Relaxed structures from a DFT study of these cases:
- Al on Zr's site in Zr3Al (Pm-3m)
- Zr on Al's site in Zr3Al (Pm-3m)
- Al vacancy in Zr3Al (Pm-3m)
- interstitial Zr in Zr3Al (Pm-3m)
- Zr vacancy in Zr3Al (Pm-3m)
- interstitial Al in Zr3Al (Pm-3m)

They can include metastable forms and reference structures, such as a clean host or a free molecule. Learned potentials proposed many of the starting structures, and made any amorphous part.

A periodic cell (Al53Zr162), relaxed in r2SCAN:
215
Lattice="13.1357 0 13.1357 0 13.1357 13.1357 -13.1357 0 13.1357" pbc="T T T"
Zr -2.218 0 2.218
Zr 2.218 0 2.218
Zr 0 2.218 2.218
Al 0 0 4.34
Al -4.374 0 4.374
Al 4.374 0 4.374
Zr -2.189 2.189 4.38
Zr 2.189 2.189 4.38
Al 0 4.374 4.374
Zr -6.568 0 6.568
Zr -2.184 0 6.571
Zr 2.184 0 6.571
Zr 6.568 0 6.568
Zr -4.378 2.189 6.57
Zr 0 2.184 6.571
Zr 4.378 2.189 6.57
Zr -2.189 4.378 6.57
Zr 2.189 4.378 6.57
Zr 0 6.568 6.568
Al -8.762 0 8.762
Al -4.379 0 8.757
Al 0 0 8.756
Al 4.379 0 8.757
Al 8.762 0 8.762
Zr -6.566 2.189 8.757
Zr -2.188 2.188 8.757
Zr 2.188 2.188 8.757
Zr 6.566 2.189 8.757
Al -4.378 4.378 8.757
Al 0 4.379 8.757
Al 4.378 4.378 8.757
Zr -2.189 6.566 8.757
Zr 2.189 6.566 8.757
Al 0 8.762 8.762
Zr -10.917 0 10.917
Zr -2.189 0 10.947
Zr 2.189 0 10.947
Zr 10.917 0 10.917
Zr -8.756 2.189 10.946
Zr -4.379 2.188 10.947
Zr 0 2.189 10.947
Zr 4.379 2.188 10.947
Zr 8.756 2.189 10.946
Zr -6.566 4.378 10.946
Zr -2.188 4.379 10.947
Zr 2.188 4.379 10.947
Zr 6.566 4.378 10.946
Zr -4.378 6.566 10.946
Zr 4.378 6.566 10.946
Zr -2.189 8.756 10.946
Zr 2.189 8.756 10.946
Zr 0 10.917 10.917
Zr -6.564 0 10.952
Zr 6.564 0 10.952
Zr 0 6.564 10.952
Al -8.796 0 13.136
Al -4.379 0 13.136
Al 0 0 13.136
Al 4.379 0 13.136
Al 8.796 0 13.136
Zr -10.917 2.218 13.136
Zr -6.564 2.184 13.136
Zr -2.189 2.189 13.136
Zr 2.189 2.189 13.136
Zr 6.564 2.184 13.136
Zr 10.917 2.218 13.136
Al -8.762 4.374 13.136
Al -4.379 4.379 13.136
Al 0 4.379 13.136
Al 4.379 4.379 13.136
Al 8.762 4.374 13.136
Zr -6.568 6.568 13.136
Zr -2.184 6.564 13.136
Zr 2.184 6.564 13.136
Zr 6.568 6.568 13.136
Al -4.374 8.762 13.136
Al 0 8.796 13.136
Al 4.374 8.762 13.136
Zr -2.218 10.917 13.136
Zr 2.218 10.917 13.136
Zr -6.564 0 15.32
Zr -2.189 0 15.325
Zr 2.189 0 15.325
Zr 6.564 0 15.32
Zr -8.756 2.189 15.325
Zr -4.379 2.188 15.324
Zr 0 2.189 15.325
Zr 4.379 2.188 15.324
Zr 8.756 2.189 15.325
Zr -10.946 4.38 15.325
Zr -6.566 4.378 15.325
Zr -2.188 4.379 15.324
Zr 2.188 4.379 15.324
Zr 6.566 4.378 15.325
Zr 10.946 4.38 15.325
Zr -8.757 6.57 15.325
Zr -4.378 6.566 15.325
Zr 0 6.564 15.32
Zr 4.378 6.566 15.325
Zr 8.757 6.57 15.325
Zr -6.57 8.757 15.325
Zr -2.189 8.756 15.325
Zr 2.189 8.756 15.325
Zr 6.57 8.757 15.325
Zr -4.38 10.946 15.325
Zr 4.38 10.946 15.325
Zr 0 10.917 15.354
Al -4.379 0 17.515
Al 0 0 17.515
Al 4.379 0 17.515
Zr -6.566 2.189 17.514
Zr -2.188 2.188 17.514
Zr 2.188 2.188 17.514
Zr 6.566 2.189 17.514
Al -8.76 4.376 17.512
Al -4.378 4.378 17.514
Al 0 4.379 17.515
Al 4.378 4.378 17.514
Al 8.76 4.376 17.512
Zr -10.946 6.57 17.514
Zr -6.568 6.568 17.514
Zr -2.189 6.566 17.514
Zr 2.189 6.566 17.514
Zr 6.568 6.568 17.514
Zr 10.946 6.57 17.514
Al -8.757 8.757 17.514
Al -4.376 8.76 17.512
Al 0 8.762 17.51
Al 4.376 8.76 17.512
Al 8.757 8.757 17.514
Zr -6.57 10.946 17.514
Zr -2.189 10.946 17.515
Zr 2.189 10.946 17.515
Zr 6.57 10.946 17.514
Zr -2.184 0 19.7
Zr 2.184 0 19.7
Zr -4.378 2.189 19.702
Zr 0 2.184 19.7
Zr 4.378 2.189 19.702
Zr -6.568 4.378 19.704
Zr -2.189 4.378 19.702
Zr 2.189 4.378 19.702
Zr 6.568 4.378 19.704
Zr -8.758 6.568 19.704
Zr -4.378 6.568 19.704
Zr 0 6.568 19.704
Zr 4.378 6.568 19.704
Zr 8.758 6.568 19.704
Zr -10.946 8.757 19.702
Zr -6.568 8.758 19.704
Zr -2.189 8.757 19.705
Zr 2.189 8.757 19.705
Zr 6.568 8.758 19.704
Zr 10.946 8.757 19.702
Zr -8.757 10.946 19.702
Zr -4.378 10.946 19.705
Zr 4.378 10.946 19.705
Zr 8.757 10.946 19.702
Zr 0 10.952 19.707
Al 0 0 21.931
Zr -2.189 2.189 21.892
Zr 2.189 2.189 21.892
Al -4.376 4.376 21.895
Al 0 4.374 21.897
Al 4.376 4.376 21.895
Zr -6.568 6.568 21.893
Zr -2.189 6.57 21.893
Zr 2.189 6.57 21.893
Zr 6.568 6.568 21.893
Al -8.76 8.76 21.895
Al -4.378 8.757 21.893
Al 0 8.757 21.892
Al 4.378 8.757 21.893
Al 8.76 8.76 21.895
Zr -10.946 10.946 21.892
Zr -6.566 10.946 21.893
Zr -2.188 10.947 21.893
Zr 2.188 10.947 21.893
Zr 6.566 10.946 21.893
Zr 10.946 10.946 21.892
Zr 0 2.218 24.053
Zr -2.189 4.38 24.082
Zr 2.189 4.38 24.082
Zr -4.378 6.57 24.082
Zr 0 6.571 24.088
Zr 4.378 6.57 24.082
Zr -6.566 8.757 24.082
Zr -2.188 8.757 24.083
Zr 2.188 8.757 24.083
Zr 6.566 8.757 24.082
Zr -8.756 10.946 24.082
Zr -4.379 10.947 24.083
Zr 0 10.947 24.083
Zr 4.379 10.947 24.083
Zr 8.756 10.946 24.082
Al 0 4.34 26.271
Zr -2.184 6.571 26.271
Zr 2.184 6.571 26.271
Al -4.379 8.757 26.271
Al 0 8.756 26.271
Al 4.379 8.757 26.271
Zr -2.189 10.947 26.271
Zr 2.189 10.947 26.271
Zr -6.564 10.952 26.271
Zr 6.564 10.952 26.271
Zr 0 6.571 28.455
Zr -2.188 8.757 28.46
Zr 2.188 8.757 28.46
Zr -4.379 10.947 28.46
Zr 0 10.947 28.46
Zr 4.379 10.947 28.46
Al 0 8.757 30.651
Zr -2.188 10.947 30.65
Zr 2.188 10.947 30.65
Zr 0 10.952 32.836

A periodic cell (Al53Zr163), relaxed in r2SCAN:
216
Lattice="13.1357 0 13.1357 0 13.1357 13.1357 -13.1357 0 13.1357" pbc="T T T"
Zr 0 0 0
Zr -2.23 0 2.23
Zr 2.23 0 2.23
Zr 0 2.23 2.23
Al -4.388 0 4.388
Al 0 0 4.361
Al 4.388 0 4.388
Zr -2.196 2.196 4.395
Zr 2.196 2.196 4.395
Al 0 4.388 4.388
Zr -6.568 0 6.568
Zr -2.19 0 6.568
Zr 2.19 0 6.568
Zr 6.568 0 6.568
Zr -4.382 2.191 6.573
Zr 0 2.19 6.568
Zr 4.382 2.191 6.573
Zr -2.191 4.382 6.573
Zr 2.191 4.382 6.573
Zr 0 6.568 6.568
Al -8.748 0 8.748
Al 8.748 0 8.748
Al 0 8.748 8.748
Al -4.378 0 8.758
Al 0 0 8.755
Al 4.378 0 8.758
Zr -6.563 2.191 8.754
Zr -2.19 2.19 8.758
Zr 2.19 2.19 8.758
Zr 6.563 2.191 8.754
Al -4.379 4.379 8.757
Al 0 4.378 8.758
Al 4.379 4.379 8.757
Zr -2.191 6.563 8.754
Zr 2.191 6.563 8.754
Zr -10.906 0 10.906
Zr -6.567 0 10.946
Zr -2.189 0 10.947
Zr 2.189 0 10.947
Zr 6.567 0 10.946
Zr 10.906 0 10.906
Zr -8.741 2.196 10.94
Zr -4.378 2.19 10.946
Zr 0 2.189 10.947
Zr 4.378 2.19 10.946
Zr 8.741 2.196 10.94
Zr -6.563 4.382 10.944
Zr -2.19 4.378 10.946
Zr 2.19 4.378 10.946
Zr 6.563 4.382 10.944
Zr -4.382 6.563 10.944
Zr 0 6.567 10.946
Zr 4.382 6.563 10.944
Zr -2.196 8.741 10.94
Zr 2.196 8.741 10.94
Zr 0 10.906 10.906
Al -8.775 0 13.136
Al -4.381 0 13.136
Al 0 0 13.136
Al 4.381 0 13.136
Al 8.775 0 13.136
Zr -10.906 2.23 13.136
Zr -6.567 2.19 13.136
Zr -2.189 2.189 13.136
Zr 2.189 2.189 13.136
Zr 6.567 2.19 13.136
Zr 10.906 2.23 13.136
Al -8.748 4.388 13.136
Al -4.378 4.378 13.136
Al 0 4.381 13.136
Al 4.378 4.378 13.136
Al 8.748 4.388 13.136
Zr -6.568 6.568 13.136
Zr -2.19 6.567 13.136
Zr 2.19 6.567 13.136
Zr 6.568 6.568 13.136
Al -4.388 8.748 13.136
Al 4.388 8.748 13.136
Al 0 8.775 13.136
Zr -2.23 10.906 13.136
Zr 2.23 10.906 13.136
Zr -6.567 0 15.326
Zr -2.189 0 15.325
Zr 2.189 0 15.325
Zr 6.567 0 15.326
Zr -8.741 2.196 15.332
Zr -4.378 2.19 15.326
Zr 0 2.189 15.325
Zr 4.378 2.19 15.326
Zr 8.741 2.196 15.332
Zr -6.563 4.382 15.327
Zr -2.19 4.378 15.326
Zr 2.19 4.378 15.326
Zr 6.563 4.382 15.327
Zr -8.754 6.573 15.327
Zr -4.382 6.563 15.327
Zr 0 6.567 15.326
Zr 4.382 6.563 15.327
Zr 8.754 6.573 15.327
Zr -2.196 8.741 15.332
Zr 2.196 8.741 15.332
Zr -6.573 8.754 15.327
Zr 6.573 8.754 15.327
Zr 0 10.906 15.366
Al -4.378 0 17.514
Al 0 0 17.517
Al 4.378 0 17.514
Zr -6.563 2.191 17.518
Zr -2.19 2.19 17.514
Zr 2.19 2.19 17.514
Zr 6.563 2.191 17.518
Al -8.755 4.381 17.517
Al -4.379 4.379 17.514
Al 0 4.378 17.514
Al 4.379 4.379 17.514
Al 8.755 4.381 17.517
Zr -10.944 6.573 17.518
Zr -6.568 6.568 17.516
Zr -2.191 6.563 17.518
Zr 2.191 6.563 17.518
Zr 6.568 6.568 17.516
Zr 10.944 6.573 17.518
Al 0 8.748 17.524
Al -8.757 8.757 17.514
Al -4.381 8.755 17.517
Al 4.381 8.755 17.517
Al 8.757 8.757 17.514
Zr -6.573 10.944 17.518
Zr -2.196 10.94 17.53
Zr 2.196 10.94 17.53
Zr 6.573 10.944 17.518
Zr -2.19 0 19.703
Zr 2.19 0 19.703
Zr -4.382 2.191 19.698
Zr 0 2.19 19.703
Zr 4.382 2.191 19.698
Zr -6.568 4.38 19.704
Zr -2.191 4.382 19.698
Zr 2.191 4.382 19.698
Zr 6.568 4.38 19.704
Zr -8.755 6.568 19.704
Zr -4.38 6.568 19.704
Zr 0 6.568 19.704
Zr 4.38 6.568 19.704
Zr 8.755 6.568 19.704
Zr -10.944 8.754 19.698
Zr -6.568 8.755 19.704
Zr -2.191 8.754 19.709
Zr 2.191 8.754 19.709
Zr 6.568 8.755 19.704
Zr 10.944 8.754 19.698
Zr -8.754 10.944 19.698
Zr -4.382 10.944 19.709
Zr 0 10.946 19.704
Zr 4.382 10.944 19.709
Zr 8.754 10.944 19.698
Al 0 0 21.911
Zr -2.196 2.196 21.877
Zr 2.196 2.196 21.877
Al -4.381 4.381 21.89
Al 0 4.388 21.884
Al 4.381 4.381 21.89
Zr -6.568 6.568 21.891
Zr -2.191 6.573 21.89
Zr 2.191 6.573 21.89
Zr 6.568 6.568 21.891
Al -8.755 8.755 21.89
Al -4.379 8.757 21.893
Al 0 8.758 21.893
Al 4.379 8.757 21.893
Al 8.755 8.755 21.89
Zr -6.563 10.944 21.89
Zr -2.19 10.946 21.893
Zr 2.19 10.946 21.893
Zr 6.563 10.944 21.89
Zr 0 2.23 24.041
Zr -2.196 4.395 24.076
Zr 2.196 4.395 24.076
Zr -4.382 6.573 24.08
Zr 0 6.568 24.082
Zr 4.382 6.573 24.08
Zr -6.563 8.754 24.08
Zr -2.19 8.758 24.081
Zr 2.19 8.758 24.081
Zr 6.563 8.754 24.08
Zr -8.741 10.94 24.076
Zr -4.378 10.946 24.081
Zr 0 10.947 24.083
Zr 4.378 10.946 24.081
Zr 8.741 10.94 24.076
Al 0 4.361 26.271
Zr -2.19 6.568 26.271
Zr 2.19 6.568 26.271
Al -4.378 8.758 26.271
Al 0 8.755 26.271
Al 4.378 8.758 26.271
Zr -6.567 10.946 26.271
Zr -2.189 10.947 26.271
Zr 2.189 10.947 26.271
Zr 6.567 10.946 26.271
Zr -2.196 4.395 28.467
Zr 2.196 4.395 28.467
Zr 0 6.568 28.461
Zr -2.19 8.758 28.462
Zr 2.19 8.758 28.462
Zr -8.741 10.94 28.467
Zr -4.378 10.946 28.462
Zr 0 10.947 28.46
Zr 4.378 10.946 28.462
Zr 8.741 10.94 28.467
Al 0 8.758 30.65
Zr -2.19 10.946 30.65
Zr 2.19 10.946 30.65
Zr 0 10.946 32.839
Zr -2.196 10.94 35.013
Zr 2.196 10.94 35.013

A periodic cell (Al55Zr161), relaxed in r2SCAN:
216
Lattice="13.1357 0 13.1357 0 13.1357 13.1357 -13.1357 0 13.1357" pbc="T T T"
Zr -2.135 0.045 2.189
Zr 2.135 0.045 2.189
Al 0 2.189 2.189
Zr -2.135 2.189 4.334
Zr 2.135 2.189 4.334
Al -4.354 0.009 4.37
Al 4.354 0.009 4.37
Al 0 4.38 4.38
Zr -6.561 0.005 6.566
Zr -2.169 0.005 6.564
Zr 2.169 0.005 6.564
Zr 6.561 0.005 6.566
Zr -4.349 2.189 6.555
Zr 0 2.189 6.631
Zr 4.349 2.189 6.555
Zr -2.169 4.374 6.564
Zr 2.169 4.374 6.564
Zr 0 6.585 6.585
Al -8.76 0.003 8.761
Al -4.376 0.003 8.753
Al 4.376 0.003 8.753
Al 8.76 0.003 8.761
Zr -6.568 2.189 8.757
Zr -2.189 2.189 8.771
Zr 2.189 2.189 8.771
Zr 6.568 2.189 8.757
Al -4.376 4.376 8.753
Al 0 4.386 8.765
Al 4.376 4.376 8.753
Al 0 8.757 8.757
Zr -6.574 0.005 10.948
Zr 6.574 0.005 10.948
Zr -4.38 2.189 10.948
Zr 4.38 2.189 10.948
Zr -6.574 4.374 10.948
Zr 6.574 4.374 10.948
Zr -4.383 6.566 10.948
Zr 0 6.569 10.945
Zr 4.383 6.566 10.948
Zr 0 10.929 10.929
Zr 0 2.189 10.952
Zr -2.191 4.38 10.952
Zr 2.191 4.38 10.952
Al -8.782 0.009 13.144
Al -4.385 0 13.136
Al 0 0.001 13.137
Al 4.385 0 13.136
Al 8.782 0.009 13.144
Zr -6.574 2.189 13.129
Zr -2.192 2.189 13.139
Zr 2.192 2.189 13.139
Zr 6.574 2.189 13.129
Al -4.385 4.378 13.136
Al 0 4.377 13.137
Al 4.385 4.378 13.136
Zr -6.574 6.566 13.14
Zr -2.191 6.562 13.134
Zr 2.191 6.562 13.134
Zr 6.574 6.566 13.14
Al 0 8.75 13.128
Al -4.376 8.761 13.138
Al 4.376 8.761 13.138
Zr -2.169 10.951 13.141
Zr 2.169 10.951 13.141
Al 0 13.134 13.134
Zr -2.192 0.003 15.325
Zr 2.192 0.003 15.325
Zr -8.737 2.189 15.325
Zr -4.391 2.189 15.325
Zr 0 2.189 15.325
Zr 4.391 2.189 15.325
Zr 8.737 2.189 15.325
Zr -6.574 4.385 15.325
Zr -2.192 4.376 15.325
Zr 2.192 4.376 15.325
Zr 6.574 4.385 15.325
Zr -4.38 6.567 15.325
Zr 0 6.562 15.325
Zr 4.38 6.567 15.325
Zr -2.189 8.743 15.325
Zr 2.189 8.743 15.325
Zr -6.568 8.757 15.325
Zr 6.568 8.757 15.325
Zr 0 10.883 15.325
Zr -4.349 10.96 15.325
Zr 4.349 10.96 15.325
Al -4.385 0 17.514
Al 0 0.001 17.513
Al 4.385 0 17.514
Zr -6.574 2.189 17.521
Zr -2.192 2.189 17.512
Zr 2.192 2.189 17.512
Zr 6.574 2.189 17.521
Al -8.782 4.37 17.506
Al -4.385 4.378 17.514
Al 0 4.377 17.513
Al 4.385 4.378 17.514
Al 8.782 4.37 17.506
Zr -6.574 6.566 17.51
Zr -2.191 6.562 17.516
Zr 2.191 6.562 17.516
Zr 6.574 6.566 17.51
Al 0 8.75 17.522
Al -8.76 8.753 17.512
Al -4.376 8.761 17.512
Al 4.376 8.761 17.512
Al 8.76 8.753 17.512
Zr -6.561 10.948 17.51
Zr 6.561 10.948 17.51
Zr -2.169 10.951 17.509
Zr 2.169 10.951 17.509
Al 0 13.134 17.516
Zr -4.38 2.189 19.702
Zr 0 2.189 19.698
Zr 4.38 2.189 19.702
Zr -6.574 4.374 19.702
Zr -2.191 4.38 19.698
Zr 2.191 4.38 19.698
Zr 6.574 4.374 19.702
Zr -8.759 6.562 19.698
Zr -4.383 6.566 19.702
Zr 0 6.569 19.705
Zr 4.383 6.566 19.702
Zr 8.759 6.562 19.698
Zr -10.941 8.758 19.702
Zr -6.568 8.757 19.699
Zr -2.195 8.757 19.703
Zr 2.195 8.757 19.703
Zr 6.568 8.757 19.699
Zr 10.941 8.758 19.702
Zr -8.753 10.948 19.702
Zr 0 10.929 19.721
Zr 8.753 10.948 19.702
Zr -4.377 10.952 19.698
Zr 4.377 10.952 19.698
Zr -2.189 2.189 21.879
Zr 2.189 2.189 21.879
Al -4.376 4.376 21.897
Al 0 4.386 21.885
Al 4.376 4.376 21.897
Zr -10.941 6.567 21.893
Zr -6.568 6.563 21.893
Zr -2.195 6.567 21.892
Zr 2.195 6.567 21.892
Zr 6.568 6.563 21.893
Zr 10.941 6.567 21.893
Al -8.753 8.757 21.893
Al -4.383 8.757 21.893
Al 0 8.757 21.893
Al 4.383 8.757 21.893
Al 8.753 8.757 21.893
Zr -10.941 10.948 21.892
Zr -2.195 10.948 21.893
Zr 2.195 10.948 21.893
Zr 10.941 10.948 21.892
Zr -6.568 10.951 21.893
Zr 6.568 10.951 21.893
Al 0 13.128 21.9
Zr 0 2.189 24.019
Zr -2.169 0.005 24.086
Zr 2.169 0.005 24.086
Zr -4.349 2.189 24.096
Zr 4.349 2.189 24.096
Zr -2.169 4.374 24.086
Zr 2.169 4.374 24.086
Zr -4.377 6.562 24.088
Zr 0 6.585 24.065
Zr 4.377 6.562 24.088
Zr -10.941 8.757 24.083
Zr -6.568 8.757 24.087
Zr -2.195 8.758 24.083
Zr 2.195 8.758 24.083
Zr 6.568 8.757 24.087
Zr 10.941 8.757 24.083
Zr -4.383 10.948 24.084
Zr 0 10.945 24.081
Zr 4.383 10.948 24.084
Zr -8.759 10.952 24.088
Zr 8.759 10.952 24.088
Zr -2.191 13.134 24.088
Zr 2.191 13.134 24.088
Zr -2.135 2.189 26.316
Zr 2.135 2.189 26.316
Al -4.354 4.37 26.28
Al 0 4.38 26.27
Al 4.354 4.37 26.28
Zr -2.169 6.564 26.276
Zr 2.169 6.564 26.276
Al -4.376 8.753 26.274
Al 0 8.765 26.264
Al 4.376 8.753 26.274
Zr -6.574 10.948 26.276
Zr 6.574 10.948 26.276
Zr -2.191 10.952 26.27
Zr 2.191 10.952 26.27
Zr -2.135 4.334 28.461
Zr 2.135 4.334 28.461
Zr -4.349 6.555 28.461
Zr 0 6.631 28.461
Zr 4.349 6.555 28.461
Zr -2.189 8.771 28.461
Zr 2.189 8.771 28.461
Zr -4.38 10.948 28.461
Zr 4.38 10.948 28.461
Zr 0 10.952 28.461
Zr -6.574 13.129 28.461
Zr 6.574 13.129 28.461
Zr -2.169 6.564 30.645
Zr 2.169 6.564 30.645
Al 0 8.765 30.658
Zr -2.191 10.952 30.652
Zr 2.191 10.952 30.652
Zr 0 10.945 32.841
Zr -2.191 13.134 32.833
Zr 2.191 13.134 32.833
Al 0 13.128 35.021
